Relaxed surfaces of SnTeLa2 (R-3m)

Miller indices refer to the conventional cell with roughly a = 4.7 Å, c = 22.7 Å. A slab's termination, or an adsorbate's site, needn't be the most stable one. Unless it was free, the lattice is the bulk crystal's, which may come from another functional.

A (10-14) slab (10 La, 5 Sn and 5 Te atoms), relaxed in r2SCAN:
20
Lattice="4.6505 0 0 0 9.3117 0 0 0 28.9107" pbc="T T F"
Te 2.325 2.327 7.837
Sn 2.325 6.93 7.843
La 0 4.728 7.967
La 0 9.216 8.006
La 2.325 7.067 11.103
La 2.325 2.239 11.21
Te 0 4.647 11.181
Sn 0 9.309 11.169
La 0 0.075 14.392
Sn 2.325 2.323 14.455
La 0 4.57 14.519
Te 2.325 6.978 14.455
La 2.325 2.407 17.7
Sn 0 4.648 17.741
Te 0 9.31 17.73
La 2.325 6.89 17.808
La 0 4.741 20.905
La 0 9.229 20.944
Te 2.325 2.318 21.073
Sn 2.325 7.027 21.068

A (10-17) slab (24 La, 12 Sn and 12 Te atoms), relaxed in r2SCAN:
48
Lattice="9.3011 0 0 -2.3253 12.0906 0 0 0 30.8443" pbc="T T F"
Te 0 6.862 7.855
La 2.189 4.722 8.62
La 7.115 4.718 8.619
Sn 0.005 2.525 9.14
Sn 4.646 2.635 9.056
La 2.35 0.509 9.807
La 6.953 0.525 9.833
Te 6.95 10.342 10.324
Te 2.347 10.335 10.361
La -0.004 8.008 10.878
La 4.653 8.096 11.173
Sn 6.955 5.849 11.582
Sn 2.345 5.856 11.587
La 4.651 3.672 12.148
La 0 3.662 12.201
Te 2.329 1.357 12.915
Te 6.974 1.364 12.937
La 2.314 11.143 13.634
La 6.989 11.124 13.575
Sn -0.001 8.943 14.108
Sn 4.653 8.964 14.183
La 2.313 6.78 14.684
La 6.989 6.78 14.68
Te 0.002 4.48 15.424
Te 4.648 4.48 15.421
La 2.338 2.18 16.16
La 6.963 2.18 16.164
Sn 4.652 0.018 16.736
Sn 6.973 12.087 16.662
La 0.011 9.908 17.21
La 4.638 9.927 17.269
Te 2.322 7.603 17.929
Te 6.977 7.596 17.908
La 4.651 5.299 18.643
La 0 5.289 18.696
Sn 2.305 3.104 19.257
Sn 6.997 3.111 19.263
La -0.002 0.865 19.671
La 4.654 0.952 19.966
Te -0.022 10.716 20.483
Te 4.676 10.709 20.521
La 6.999 8.435 21.011
La 2.301 8.451 21.038
Sn 4.646 6.435 21.705
Sn 0.005 6.325 21.789
La 2.462 4.238 22.224
La 6.837 4.243 22.225
Te 4.651 2.099 22.989
